Relaxed structures: amorphous SiO2/HfO2 with an oxide layer of 75% Ba and 25% P

Each slab has the added oxide between SiO2 below and HfO2 above. Learned potentials melted, quenched and relaxed it. DFT then relaxed only its middle, for up to 12 steps.

A slab (Ba6Hf24O107P2Si24), relaxed in r2SCAN:
163
Lattice="10.5 0 0 0 10.5 0 0 0 30" pbc="T T F"
O 6.786 10.088 5.302
O 1.712 0.873 5.43
O 9.535 0.22 5.507
O 4.285 0.281 5.495
O 4.627 8.132 5.561
O 4.343 5.45 5.809
O 7.779 2.079 5.861
O 3.583 2.873 5.854
O 2.183 6.984 5.877
Si 5.308 9.598 5.913
Si 8.001 0.454 6.04
Si 3.167 1.306 6.063
Si 0.483 0.132 6.242
O 9.868 6.897 6.186
Si 3.774 6.914 6.273
O 8.024 4.979 6.453
O 0.832 9.074 6.515
Si 4.42 4.039 6.637
Si 0.841 7.464 6.665
Si 7.532 3.424 6.785
O 5.934 3.531 6.843
Si 8.569 6.41 7.076
O 7.524 7.674 7.317
O 5.565 9.463 7.51
O 7.997 10.326 7.569
O 0.487 0.898 7.689
O 3.092 1.121 7.668
O 3.866 6.94 7.917
O 8.294 2.97 8.137
Si 7.041 9.083 8.071
O 3.903 4.361 8.151
O 1.005 6.893 8.188
Si 1.804 0.98 8.633
O 9.058 6.115 8.586
Si 3.947 5.738 9.024
Si 10.485 6.306 9.304
O 1.65 2.441 9.358
O 6.996 8.687 9.581
Si 7.856 2.658 9.713
O 2.148 10.339 9.747
O 0.428 4.829 9.84
O 6.305 2.141 9.907
O 5.31 5.789 9.934
O 2.778 6.055 10.1
O 8.688 1.428 10.383
Si 1.116 3.485 10.44
O 10.332 7.492 10.421
O 8.115 3.966 10.617
Si 6.743 8.902 11.121
O 0.05 10.433 11.165
Si 1.619 10.119 11.275
Si 5.868 1.503 11.358
O 0.138 2.692 11.434
O 6.173 10.361 11.393
O 4.233 1.592 11.513
O 2.274 3.982 11.491
Si 5.483 6.125 11.518
Si 9.768 1.304 11.601
Si 2.665 5.543 11.64
O 8.609 6.221 11.706
Si 9.35 7.615 11.719
O 5.822 7.708 11.724
O 8.212 8.791 11.799
O 1.991 8.697 11.943
Si 8.072 4.729 12.061
O 6.47 5.122 12.292
O 4.102 5.811 12.316
O 2.142 0.747 12.352
O 6.53 2.145 12.633
O 1.562 6.219 12.588
P 3.557 1.198 12.909
O 10.203 7.944 13.045
Si 1.32 7.762 13.13
O 9.481 1.239 13.153
O 8.739 4.161 13.355
O 4.293 0.05 13.541
O 3.313 2.408 13.769
Ba 7.437 0.092 13.932
Ba 0.523 3.307 14.097
Ba 5.569 3.818 14.568
O 1.77 8.02 14.612
Ba 4.068 8.635 15.445
O 3.961 5.809 15.483
O 7.95 8.637 15.954
O 6.376 0.728 16.115
O 2.382 10.466 16.294
O 6.621 5.126 16.495
O 1.241 4.472 16.582
O 9.447 6.072 16.714
Ba 0.179 8.509 16.72
Hf 7.584 6.717 16.798
Hf 2.979 5.359 17.03
Hf 7.017 9.919 17.298
O 5.939 8.128 17.509
P 2.488 0.397 17.736
O 2.311 1.868 18.032
Hf 10.317 4.703 17.961
O 2.715 6.934 18.197
O 8.737 10.264 18.203
O 3.72 4.081 18.31
O 3.802 10.38 18.392
O 8.855 3.451 18.498
O 1.36 10.081 18.472
O 7.798 6.754 18.804
Ba 6.288 3.912 18.993
O 0.077 6.156 19.262
O 6.361 10.121 19.368
Hf 6.074 7.844 19.51
O 0.712 3.489 19.596
O 5.108 6.16 19.734
Hf 2.801 3.072 19.78
O 4.66 2.106 19.979
Hf 3.243 6.783 20.17
O 9.94 8.766 20.2
Hf 8.393 10.276 20.163
Hf 4.478 0.181 20.302
O 10.13 1.009 20.358
Hf 9.414 2.943 20.369
Hf 9.108 6.772 20.356
O 4.481 8.571 20.384
Hf 0.981 10.017 20.43
O 2.455 1.078 20.75
O 7.745 1.617 20.785
O 2.643 4.936 20.781
O 8.296 4.885 20.807
O 7.587 8.352 20.843
O 2.088 8.389 20.882
O 3.789 3.188 22.463
O 9.04 3.184 22.459
O 3.79 6.687 22.462
O 9.039 6.683 22.46
O 3.789 10.185 22.462
O 9.038 10.183 22.46
O 1.261 3.184 22.659
O 6.511 3.183 22.657
O 1.261 6.686 22.657
O 6.51 6.684 22.655
O 1.261 10.186 22.658
O 6.51 10.184 22.655
Hf 2.373 1.435 22.946
Hf 7.623 1.434 22.942
Hf 2.374 4.937 22.946
Hf 7.624 4.934 22.942
Hf 2.375 8.436 22.945
Hf 7.623 8.435 22.943
Hf 5.038 3.184 24.047
Hf 10.286 3.183 24.046
Hf 5.037 6.683 24.046
Hf 10.286 6.683 24.046
Hf 5.037 10.183 24.047
Hf 10.287 10.183 24.047
O 3.74 1.437 24.42
O 8.989 1.437 24.417
O 3.74 4.941 24.422
O 8.99 4.936 24.419
O 3.74 8.437 24.421
O 8.989 8.435 24.418
O 0.932 1.433 24.47
O 6.182 1.434 24.468
O 0.93 4.934 24.468
O 6.182 4.933 24.468
O 0.932 8.434 24.47
O 6.183 8.433 24.466

A slab (Ba6Hf24O107P2Si24), relaxed in r2SCAN:
163
Lattice="10.5 0 0 0 10.5 0 0 0 30" pbc="T T F"
O 10.209 9.089 5.435
O 7.659 10.104 5.425
O 9.969 1.146 5.522
O 5.818 1.536 5.54
O 5.078 9.391 5.5
O 4.571 6.675 5.616
O 2.568 8.235 5.635
O 1.618 2.688 5.785
Si 6.171 0 6.001
O 4.926 4.071 5.986
O 2.42 5.132 6.026
Si 9.177 10.267 5.955
Si 4.148 8.184 6.089
Si 1.2 8.951 6.149
O 7.561 3.459 6.174
O 1.77 10.483 6.161
Si 0.911 1.338 6.291
Si 6.017 2.934 6.379
Si 4.015 5.354 6.404
Si 1.333 4.062 6.62
O 10.188 4.301 6.626
Si 8.727 3.839 7.264
O 0.701 8.116 7.453
O 6.209 0.022 7.631
O 9.097 10.41 7.595
O 4.386 8.223 7.712
O 0.667 1.459 7.891
O 5.759 2.565 7.95
O 4.184 5.686 8.013
O 1.819 3.884 8.141
O 8.077 5.046 8.125
O 8.884 2.545 8.237
Si 9.695 1.157 8.481
Si 5.887 1.155 8.741
Si 4.749 7.035 8.772
O 6.361 6.863 8.982
Si 0.97 7.788 8.988
O 1.462 6.275 9.072
O 2.175 8.842 9.347
Si 1.751 4.759 9.466
Si 7.158 5.523 9.47
O 4.732 0.356 9.591
O 7.158 1.366 9.816
O 9.679 0.675 9.997
O 10.335 8.108 10.09
O 3.145 4.651 10.24
O 4.143 7.404 10.247
O 0.466 4.232 10.296
O 5.881 4.725 10.303
O 4.636 2.438 10.501
O 8.218 5.785 10.664
Si 2.992 8.518 10.688
Si 8.421 1.271 10.835
Si 4.5 3.968 10.805
Si 4.323 0.839 11.153
O 9.133 2.653 11.418
O 3.616 9.753 11.474
Si 10.414 3.621 11.666
O 1.911 7.747 11.68
Si 0.276 8.234 11.682
O 8.077 0.463 12.145
O 3.054 1.493 12.14
Si 8.703 5.932 12.223
O 5.503 0.798 12.267
O 3.997 3.999 12.441
O 9.762 7.151 12.384
O 1.229 3.2 12.52
O 9.688 4.681 12.643
O 0.191 9.521 12.564
Si 2.803 2.919 12.828
Si 6.728 0.08 13.025
Ba 5.185 7.044 12.972
O 6.704 8.986 13.046
O 7.559 5.973 13.313
Ba 2.183 10.127 14.068
O 7.005 0.786 14.446
O 2.724 2.746 14.48
Ba 8.158 3.165 14.491
Ba 8.646 8.501 14.545
O 4.163 8.716 14.65
O 10.457 10.261 15.38
O 4.855 6.058 15.487
O 4.885 2.926 15.722
P 3.365 2.764 15.916
Hf 4.454 7.859 16.313
O 9.147 1.645 16.444
O 6.545 8.248 16.357
P 9.78 0.268 16.631
O 2.915 1.484 16.607
O 2.99 4.02 16.717
O 7.272 4.256 16.717
Ba 6.521 0.989 16.913
Hf 5.246 4.763 16.885
O 2.611 8.351 17.006
O 8.701 9.76 17.109
O 0.341 0.301 17.802
O 3.948 5.829 18.177
Hf 7.087 8.103 18.228
O 0.88 3.145 18.432
O 5.69 3.245 18.395
O 6.47 6.064 18.411
O 4.911 8.271 18.409
Hf 1.917 1.257 18.656
O 1.304 6.39 18.668
Hf 7.531 4.186 18.756
Hf 2.369 4.613 18.891
O 6.707 9.949 18.941
Hf 2.42 8.208 18.953
O 8.901 7.645 19.113
O 3.221 2.634 19.213
O 3.119 10.223 19.246
O 8.472 2.455 19.332
O 9.175 4.92 19.617
Ba 9.181 10.182 19.938
Hf 5.005 6.389 20.006
Hf 10.307 6.576 20.021
Hf 10.213 3.118 20.06
Hf 5.033 9.679 20.07
Hf 4.881 2.998 20.202
O 0.847 1.346 20.415
O 3.723 4.782 20.412
O 0.893 8.275 20.434
O 6.332 4.573 20.542
O 3.658 7.863 20.459
O 5.647 1.147 20.561
O 1.021 4.687 20.585
O 6.293 8.028 20.585
O 5.009 2.914 22.225
O 10.258 2.912 22.221
O 5.012 6.413 22.224
O 10.264 6.415 22.223
O 5.012 9.915 22.225
O 10.261 9.917 22.224
O 2.287 2.914 22.423
O 7.537 2.913 22.42
O 2.291 6.412 22.421
O 7.54 6.413 22.418
O 2.29 9.914 22.421
O 7.538 9.914 22.427
Hf 1.176 1.163 22.706
Hf 6.426 1.163 22.71
Hf 1.177 4.663 22.708
Hf 6.426 4.663 22.707
Hf 1.178 8.163 22.707
Hf 6.427 8.163 22.709
Hf 3.762 2.913 23.812
Hf 9.013 2.912 23.808
Hf 3.764 6.412 23.811
Hf 9.013 6.412 23.809
Hf 3.764 9.913 23.81
Hf 9.016 9.912 23.812
O 2.618 1.164 24.234
O 5.06 1.165 24.183
O 7.87 1.165 24.236
O 10.312 1.164 24.18
O 2.617 4.664 24.236
O 5.059 4.662 24.181
O 7.868 4.663 24.231
O 10.309 4.663 24.178
O 2.62 8.164 24.233
O 5.061 8.161 24.181
O 7.869 8.16 24.235
O 10.311 8.165 24.18

A slab (Ba6Hf24O107P2Si24), relaxed in r2SCAN:
163
Lattice="10.5 0 0 0 10.5 0 0 0 30" pbc="T T F"
O 7.376 3.233 5.063
O 6.539 0.26 5.471
Si 7.037 1.801 5.848
O 9.09 5.178 5.963
O 6.461 5.6 6.017
Si 7.638 4.477 6.104
O 8.537 1.467 6.376
O 10.352 9.984 6.433
O 4.227 7.091 6.477
O 6.605 8.215 6.536
O 5.668 2.308 6.588
O 0.634 2.072 6.656
O 10.481 7.232 6.691
Si 6.073 9.755 6.688
Si 5.798 6.813 6.846
O 4.453 9.65 6.825
Si 9.944 0.983 6.962
O 2.06 8.692 6.958
O 3.15 3.108 7.053
O 0.946 4.693 7.065
Si 10.15 5.696 7.088
Si 0.469 8.68 7.208
Si 3.575 8.362 7.295
Si 1.544 3.213 7.394
O 7.687 3.846 7.602
Si 4.573 2.698 7.714
O 6.627 10.364 8.103
O 5.784 6.479 8.453
O 9.738 0.863 8.563
O 5.279 3.87 8.628
O 9.519 5.755 8.582
O 4.537 1.378 8.67
O 0.088 8.867 8.79
O 3.736 7.984 8.884
O 1.504 2.949 8.982
Si 6.876 3.673 8.986
Si 5.978 0.838 9.235
O 6.978 2.123 9.483
Si 4.805 7.014 9.644
Si 10.273 10.27 9.619
Si 8.809 5.672 10
O 7.533 4.628 10.075
O 1.107 0.523 10.261
Si 1.498 2.131 10.405
O 3.943 5.878 10.369
O 8.252 7.122 10.365
O 5.729 0.117 10.633
O 9.139 10.025 10.714
O 5.731 7.715 10.766
O 9.75 5.11 11.137
O 2.942 2.184 11.167
O 0.409 2.829 11.385
O 1.796 5.056 11.536
Si 7.133 7.315 11.526
Si 3.291 5.61 11.835
Si 0.415 4.371 12
Si 5.815 0.499 12.226
Si 8.576 9.932 12.249
O 5.258 2.051 12.443
O 7.58 8.632 12.371
O 7.452 0.645 12.509
Si 3.763 2.731 12.487
O 4.1 4.315 12.451
O 6.947 6.121 12.558
O 3.27 6.824 12.86
Ba 7.844 3.671 12.985
Ba 2.222 9.63 13.147
O 4.918 10.016 13.076
O 9.785 9.844 13.254
O 10.479 4.459 13.504
O 2.871 2.446 13.791
Ba 5.407 7.743 14.113
O 1.444 0.612 14.94
O 8.219 2.08 15.067
Ba 1.849 5.66 15.211
Si 2.209 1.965 15.276
O 3.164 8.358 15.376
Ba 9.599 10.315 15.76
O 1.281 3.158 15.916
O 3.522 1.888 16.236
O 6.397 3.362 16.248
P 7.722 2.521 16.427
O 5.267 7.939 16.709
P 3.773 8.354 16.809
O 3.677 4.783 16.911
O 8.696 3.495 17.108
O 0.256 5.471 17.226
O 7.439 1.293 17.304
Hf 4.655 3.114 17.252
O 0.132 1.275 17.402
O 3.574 9.719 17.474
O 3.023 7.23 17.561
Hf 0.235 3.284 17.686
Ba 7.138 6.052 18.152
O 9.471 7.504 18.609
Si 10.406 6.181 18.667
O 5.047 1.756 18.75
O 1.945 3.913 18.797
Hf 3.239 5.579 18.828
O 5.111 4.421 18.926
O 8.749 10.039 18.978
O 9.363 5.012 19.228
O 1.661 9.437 19.228
O 5.446 9.73 19.219
Hf 3.528 0.233 19.339
Hf 0.165 0.418 19.266
Hf 6.993 0.519 19.271
O 1.384 6.408 19.388
O 1.905 1.435 19.523
O 9.991 2.357 19.578
O 3.849 7.174 20.162
O 7.106 7.444 20.246
O 7.205 2.202 20.285
Hf 8.901 8.515 20.537
Hf 5.37 3.237 20.589
Hf 1.843 8.077 20.648
Hf 2.032 3.119 20.701
Hf 8.875 3.655 20.66
Hf 5.424 8.387 20.698
O 3.811 1.979 20.923
O 3.492 4.552 20.946
O 7.046 4.57 21.093
O 0 7.511 21.077
O 3.576 9.646 21.061
O 7.136 9.905 21.094
O 10.353 10.102 21.102
O 0.24 4.241 21.23
O 1.853 3.399 22.746
O 5.347 3.399 22.745
O 8.85 3.404 22.74
O 1.848 8.65 22.743
O 5.356 8.651 22.741
O 8.847 8.652 22.743
O 1.849 0.675 22.943
O 5.353 0.675 22.937
O 8.851 0.68 22.928
O 1.853 5.924 22.939
O 5.35 5.927 22.935
O 8.85 5.927 22.936
Hf 0.1 4.813 23.226
Hf 3.601 4.81 23.231
Hf 7.099 4.811 23.226
Hf 0.098 10.062 23.227
Hf 3.6 10.062 23.226
Hf 7.102 10.059 23.226
Hf 1.85 2.148 24.33
Hf 5.352 2.144 24.328
Hf 8.85 2.146 24.322
Hf 1.85 7.396 24.326
Hf 5.352 7.396 24.326
Hf 8.849 7.396 24.327
O 0.099 3.44 24.698
O 3.6 3.438 24.704
O 7.099 3.437 24.696
O 0.095 8.689 24.698
O 3.6 8.689 24.695
O 7.1 8.688 24.701
O 0.095 0.998 24.753
O 3.602 0.997 24.754
O 7.105 0.995 24.751
O 0.1 6.248 24.752
O 3.602 6.248 24.754
O 7.099 6.246 24.753

A slab (Ba6Hf24O107P2Si24), relaxed in r2SCAN:
163
Lattice="10.5 0 0 0 10.5 0 0 0 30" pbc="T T F"
O 6.931 1.698 5.246
O 6.355 4.455 5.476
O 7.755 9.486 5.471
O 8.863 3.273 5.595
O 6.727 7.056 5.745
O 9.401 7.14 5.833
Si 7.271 3.165 5.89
Si 6.895 0.259 6.048
O 0.881 2.665 6.083
Si 8.002 7.991 6.132
O 5.298 10.439 6.05
O 4.234 6.1 6.16
Si 5.842 5.8 6.291
O 1.516 6.285 6.299
O 3.029 1.208 6.668
Si 10.006 3.238 6.732
O 3.01 3.944 6.691
Si 10.464 6.344 6.839
Si 2.876 5.554 6.884
Si 2.219 2.569 7.002
O 10.113 4.796 7.178
Si 4.367 0.51 7.254
O 7.133 3.147 7.503
O 7.339 0.576 7.607
O 8.03 8.326 7.717
O 6.109 5.636 7.878
O 9.803 2.257 8.051
O 5.075 1.674 8.156
O 4.183 9.731 8.216
O 10.271 7.116 8.263
Si 6.678 1.872 8.373
O 2.779 5.827 8.484
O 1.797 2.549 8.582
Si 8.895 7.682 8.922
O 5.937 8.078 9.129
Si 6.274 6.51 9.221
Si 0.411 1.979 9.252
O 0.39 0.394 9.521
Si 4.672 8.99 9.528
O 7.885 6.514 9.623
Si 3.473 6.325 9.906
O 9.235 8.843 9.943
O 6.903 1.805 9.961
O 3.538 7.954 10.012
O 5.071 5.856 10.125
O 5.19 10.138 10.545
Si 10.435 9.753 10.598
O 0.183 2.73 10.679
Si 5.952 0.967 11.027
O 2.589 5.78 11.116
O 1.081 8.892 11.198
O 4.881 2.018 11.586
O 9.574 0.034 11.798
O 6.985 0.575 12.185
Si 0.525 2.719 12.311
Ba 8.032 4.465 12.343
O 7.889 8.592 12.519
O 1.385 4.071 12.629
O 4.021 4.232 12.631
Si 2.641 5.096 12.604
Si 8.234 10.162 12.569
O 1.469 1.433 12.707
Si 4.601 2.793 12.974
O 9.685 2.781 13.162
O 9.283 6.53 13.519
Ba 1.022 8.131 13.458
O 6.092 3.038 13.639
O 6.612 6.489 13.552
Si 7.922 7.361 13.604
O 2.637 6.169 13.783
O 3.701 1.931 13.968
Si 2.302 1.082 14.069
O 8.432 10.437 14.198
O 2.585 10.016 14.385
O 8.03 8.168 15.13
O 6.081 9.727 15.1
P 6.354 3.398 15.203
O 7.738 4.037 15.205
P 7.589 9.661 15.307
O 1.514 1.476 15.434
Ba 4.779 6.967 15.368
O 5.222 4.295 15.622
Ba 9.511 1.982 15.79
O 6.424 2.036 15.895
Ba 9.603 5.862 16.305
Hf 2.253 10.292 16.566
O 7.924 10.311 16.603
O 0.52 9.219 16.713
O 3.885 9.066 16.821
O 3.828 1.133 16.899
Hf 5.578 0.359 16.981
O 0.535 3.985 17.085
Ba 3.295 3.6 17.433
O 4.907 6.918 18.378
O 9.422 7.18 18.395
O 6.029 1.614 18.499
O 8.76 4.62 18.528
O 5.972 9.394 18.539
O 8.942 2.049 18.623
O 1.615 2.075 18.646
O 5.509 4.303 18.608
O 1.931 7.393 18.626
O 2.083 9.935 18.59
Hf 0.208 8.743 18.743
Hf 0.025 3.373 18.887
Hf 3.74 8.512 18.854
O 8.703 9.59 19.007
Hf 7.186 3.469 19.089
Si 7.246 9.103 19.557
O 3.309 4.933 19.912
Hf 5.156 5.788 19.974
Hf 8.944 6.149 20.045
O 0.259 4.997 20.091
Hf 2.029 0.887 20.152
O 3.898 10.134 20.151
O 0.249 10.257 20.212
Hf 9.006 0.81 20.266
Hf 5.352 0.972 20.305
Hf 1.88 6.221 20.278
O 7.283 7.673 20.336
O 7.139 5.081 20.393
O 0.122 7.541 20.65
O 3.712 2.137 20.663
O 0.087 2.23 20.714
O 7.179 2.305 20.72
O 3.672 7.439 20.666
O 7.086 10.274 20.683
O 1.913 1.111 22.327
O 5.416 1.112 22.326
O 8.911 1.105 22.324
O 1.908 6.36 22.324
O 5.414 6.362 22.322
O 8.917 6.355 22.322
O 1.914 3.636 22.515
O 5.413 3.638 22.513
O 8.913 3.631 22.518
O 1.914 8.886 22.516
O 5.413 8.888 22.513
O 8.915 8.883 22.515
Hf 0.164 2.518 22.807
Hf 3.663 2.521 22.808
Hf 7.162 2.518 22.808
Hf 0.163 7.766 22.808
Hf 3.662 7.772 22.805
Hf 7.162 7.769 22.803
Hf 1.913 5.104 23.906
Hf 5.413 5.105 23.904
Hf 8.914 5.103 23.907
Hf 1.914 10.353 23.908
Hf 5.414 10.354 23.907
Hf 8.913 10.352 23.907
O 0.161 1.143 24.279
O 3.664 1.146 24.278
O 7.164 1.145 24.282
O 0.165 3.953 24.333
O 3.664 3.955 24.333
O 7.16 3.955 24.333
O 0.161 6.394 24.283
O 3.662 6.396 24.274
O 7.163 6.396 24.274
O 0.164 9.202 24.335
O 3.664 9.204 24.334
O 7.162 9.204 24.33

A slab (Ba6Hf24O107P2Si24), relaxed in r2SCAN:
163
Lattice="10.5 0 0 0 10.5 0 0 0 30" pbc="T T F"
O 0.493 5.216 5.181
O 2.573 7.153 5.368
O 10.473 7.84 5.623
O 10.097 2.412 5.784
Si 1.056 6.641 5.806
O 5.292 7.533 5.888
O 3.752 9.564 5.92
O 7.954 8.522 6.034
Si 0.107 3.94 6.173
O 7.368 5.939 6.248
Si 3.743 7.962 6.221
O 5.491 1.182 6.387
Si 6.806 7.455 6.504
O 10.063 10.273 6.511
Si 9.496 8.738 6.576
O 2.925 1.389 6.659
Si 4.159 0.345 6.813
O 8.011 1.134 6.92
Si 9.605 1.288 6.892
O 1.523 3.655 6.877
O 6.892 3.44 7.041
O 9.396 4.462 7.11
Si 6.64 1.864 7.318
Si 7.82 4.749 7.274
O 1.114 6.364 7.398
Si 2.595 2.684 7.55
O 3.295 7.754 7.785
O 3.906 3.559 7.869
O 6.683 7.696 8.116
O 9.544 8.254 8.137
O 5.128 5.672 8.337
O 4.412 10.347 8.349
O 10.08 1.79 8.386
Si 2.109 6.927 8.53
O 7.615 5.301 8.792
O 6.284 1.548 8.883
O 2.072 2.208 8.986
Si 4.027 4.717 8.99
Si 6.416 6.373 9
O 2.712 5.635 9.284
Si 10.448 8.817 9.428
Si 0.715 1.435 9.479
O 0.674 10.283 9.451
Si 5.295 0.456 9.562
O 1.222 7.779 9.586
O 4.371 4.106 10.433
O 6.021 9.773 10.399
O 4.361 1.248 10.592
O 6.366 6.628 10.572
O 9.461 8.659 10.69
O 0.391 2.133 10.873
O 8.981 0.617 11.68
Si 4.274 4.158 12.045
Si 6.058 9.441 12.003
Si 9.854 1.931 12.147
Si 9.103 9.534 12.086
Si 4.376 1.367 12.212
Ba 9.607 5.693 12.202
Si 6.082 6.61 12.195
O 9.097 3.296 12.431
O 5.309 8.044 12.404
O 4.944 5.512 12.544
O 7.559 9.167 12.469
O 2.813 1.355 12.575
O 5.021 2.823 12.614
O 2.786 4.207 12.698
O 5.251 0.122 12.759
O 7.343 6.192 13.055
O 10.107 9.039 13.19
O 0.264 1.39 13.4
Ba 2.069 8.055 13.615
Si 1.818 1.252 13.876
Si 2.492 4.129 14.321
O 1.198 5.175 14.335
O 2.138 10.365 14.554
O 2.046 2.635 14.763
Ba 7.016 4.277 15.029
O 7.69 1.387 15.326
O 3.663 4.628 15.265
O 10.478 7.113 15.26
O 5.151 0.978 15.366
O 9.593 4.747 15.612
P 0.285 5.683 15.609
O 3.41 7.529 15.616
Ba 9.327 9.613 15.881
P 6.421 1.191 16.136
Ba 3.531 9.88 16.717
O 1.245 5.495 16.808
Hf 3.685 6.037 16.786
O 6.245 2.554 16.951
O 5.679 6.12 17.027
O 0.969 10.194 17.066
O 6.628 0.011 17.156
Ba 0.338 2.927 17.734
O 2.765 6.922 18.432
O 4.184 4.431 18.477
O 9.452 0.786 18.558
O 9.636 5.142 18.605
O 7.46 8.229 18.595
O 4.523 1.019 18.686
Hf 5.571 2.953 18.832
O 4.949 8.316 18.796
Hf 6.2 6.623 18.934
O 10.355 8.154 18.859
Hf 0.635 10.154 18.943
Hf 0.821 6.263 19.108
Hf 6.147 9.996 19.142
O 6.874 4.448 19.237
O 1.588 4.392 19.445
O 1.632 1.439 19.47
O 6.852 1.577 19.641
O 2.412 9.592 19.799
Hf 3.479 7.985 20.239
Hf 8.773 8.173 20.231
Hf 3.332 0.965 20.289
Hf 8.648 1.103 20.334
Hf 3.283 4.789 20.284
Hf 8.638 4.8 20.251
O 7.535 6.554 20.483
O 4.803 6.332 20.588
O 7.524 9.81 20.558
O 4.349 2.901 20.652
O 9.49 2.942 20.657
O 10.016 6.388 20.791
O 2.154 6.53 20.754
O 4.742 9.901 20.794
O 10.02 9.947 20.8
O 3.527 1.155 22.425
O 8.777 1.152 22.421
O 3.527 4.659 22.427
O 8.778 4.653 22.417
O 3.526 8.155 22.428
O 8.776 8.152 22.418
O 0.807 1.151 22.625
O 6.056 1.151 22.611
O 0.808 4.65 22.621
O 6.057 4.651 22.612
O 6.053 8.149 22.619
O 0.807 8.153 22.623
Hf 4.942 2.901 22.902
Hf 10.194 2.901 22.906
Hf 4.94 6.399 22.91
Hf 10.194 6.401 22.903
Hf 4.942 9.901 22.905
Hf 10.193 9.901 22.906
Hf 7.528 1.149 24.003
Hf 2.281 1.151 24.013
Hf 7.53 4.649 24.002
Hf 2.279 4.651 24.014
Hf 7.531 8.148 24.004
Hf 2.279 8.152 24.014
O 1.134 2.902 24.438
O 3.577 2.905 24.379
O 6.383 2.899 24.426
O 8.825 2.904 24.377
O 1.134 6.402 24.434
O 3.576 6.402 24.389
O 6.384 6.397 24.432
O 8.826 6.399 24.374
O 1.135 9.902 24.437
O 3.578 9.904 24.383
O 6.385 9.902 24.427
O 8.826 9.898 24.377

A slab (Ba6Hf24O107P2Si24), relaxed in r2SCAN:
163
Lattice="10.5 0 0 0 10.5 0 0 0 30" pbc="T T F"
O 1.396 0.926 5.308
O 4.021 1.155 5.349
O 2.792 8.955 5.354
O 6.609 2.054 5.503
O 0.823 3.657 5.613
Si 2.76 0.124 5.768
O 9.337 1.757 5.755
O 4.261 6.503 5.805
O 4.731 3.863 5.878
Si 0.438 2.083 5.998
Si 5.057 2.26 6.036
O 1.676 6.366 6.202
Si 2.963 7.455 6.185
O 9.622 5.495 6.414
Si 7.914 2.068 6.508
Si 0.707 5.04 6.552
Si 5.08 5.308 6.603
O 6.716 5.609 6.616
O 8.079 3.522 7.212
Si 8.201 5.135 7.185
O 2.84 0.066 7.387
O 0.707 1.94 7.58
O 5.08 1.998 7.649
O 7.493 1.018 7.699
O 3.342 8.028 7.662
O 5.368 9.921 7.962
O 1.086 4.467 8.064
O 4.499 5.243 8.132
Si 3.788 9.513 8.155
Si 6.01 0.874 8.378
O 8.447 5.785 8.642
Si 0.792 3.009 8.783
O 9.873 3.483 9.454
Si 9.426 5.037 9.738
Si 4.518 5.596 9.69
O 3.286 9.699 9.699
O 1.916 2.783 9.931
O 0.089 6.192 9.877
O 6 0.829 9.97
O 4.767 7.154 10.055
O 5.78 4.868 10.421
O 3.117 5.131 10.365
O 9.091 8.196 10.929
O 1.321 8.298 10.889
Si 0.011 7.376 10.972
Si 2.711 3.695 11.063
Si 2.598 9.316 11.093
O 8.717 4.882 11.172
O 6.872 2.685 11.421
O 4.224 3.05 11.386
Si 6.531 1.086 11.498
O 8.018 0.421 11.649
Si 5.713 3.749 11.573
Si 5.023 7.702 11.561
O 6.428 8.502 11.568
O 3.716 8.54 11.977
O 2.162 0.029 12.055
Si 7.928 8.152 12.076
O 10.394 6.532 12.389
O 2.019 3.868 12.48
Si 9.028 5.571 12.592
O 5.558 0.726 12.706
O 4.969 6.587 12.73
O 7.827 6.676 12.73
O 10.319 0.37 12.896
Si 8.736 0.176 13.089
O 5.873 4.279 13.126
O 8.338 9.075 13.354
Si 1.26 10.308 13.444
Ba 2.163 6.463 13.763
O 9.129 4.712 13.878
Ba 3.727 2.347 13.955
Si 5.485 5.63 13.954
O 1.203 8.815 14.004
O 8.227 0.973 14.349
O 1.783 0.808 14.597
Ba 10.181 2.653 14.843
O 4.225 5.301 14.923
Ba 6.205 9.964 15.009
O 6.38 6.414 15.06
O 4.156 8.457 15.453
Ba 8.878 6.405 15.925
O 0.476 4.87 16.002
O 5.589 1.89 16.258
Hf 4.754 6.931 16.398
O 7.996 3.014 16.457
O 2.708 3.093 16.479
Ba 1.981 9.345 16.57
O 2.709 6.589 16.69
P 6.762 2.526 17.108
Hf 1.924 4.903 17.236
O 6.213 8.275 17.293
O 9.966 8.505 17.284
Hf 4.056 2.47 17.734
O 5.877 3.707 17.73
O 3.545 0.546 18.171
O 6.991 1.49 18.237
O 8.171 5.33 18.186
O 4.784 6.272 18.463
P 9.789 9.137 18.648
O 3.297 4.103 18.735
O 0.594 5.266 18.803
O 8.36 9.727 18.818
O 0.343 10.262 18.816
Hf 6.57 8.742 19.138
Hf 6.433 5.201 19.21
Hf 9.362 4.243 19.293
O 9.633 2.261 19.382
O 2.228 7.572 19.639
O 4.61 2.181 19.837
O 9.966 8.094 19.774
O 4.606 8.766 19.822
O 6.863 7.052 19.91
Hf 4.042 0.22 20.059
O 7.472 3.533 20.059
Hf 7.694 1.512 20.221
Hf 3.95 6.884 20.235
Hf 0.526 1.128 20.413
Hf 0.665 6.595 20.387
O 1.75 2.69 20.466
O 6.138 0.122 20.585
Hf 3.455 3.593 20.646
O 5.16 5.106 20.82
O 2.257 0.051 20.915
O 9.527 5.332 20.9
O 9.215 0.402 21.013
O 2.401 5.431 20.975
O 0.494 1.482 22.56
O 4.004 1.482 22.562
O 7.493 1.483 22.563
O 0.498 6.733 22.56
O 4.002 6.731 22.561
O 7.496 6.733 22.561
O 0.498 4.202 22.749
O 4 4.201 22.751
O 7.502 4.203 22.753
O 0.494 9.454 22.764
O 3.997 9.453 22.761
O 7.492 9.452 22.762
Hf 2.245 0.064 23.044
Hf 5.745 0.069 23.05
Hf 9.242 0.066 23.047
Hf 2.25 5.316 23.038
Hf 5.75 5.319 23.038
Hf 9.249 5.317 23.04
Hf 0.496 2.73 24.143
Hf 3.998 2.73 24.145
Hf 7.498 2.731 24.147
Hf 0.494 7.976 24.15
Hf 3.996 7.977 24.149
Hf 7.492 7.977 24.151
O 2.246 1.431 24.517
O 5.746 1.434 24.526
O 9.243 1.431 24.519
O 2.245 6.677 24.516
O 5.747 6.679 24.52
O 9.246 6.679 24.518
O 2.247 3.872 24.563
O 5.748 3.877 24.564
O 9.251 3.875 24.569
O 2.246 9.12 24.572
O 5.743 9.124 24.578
O 9.242 9.121 24.574
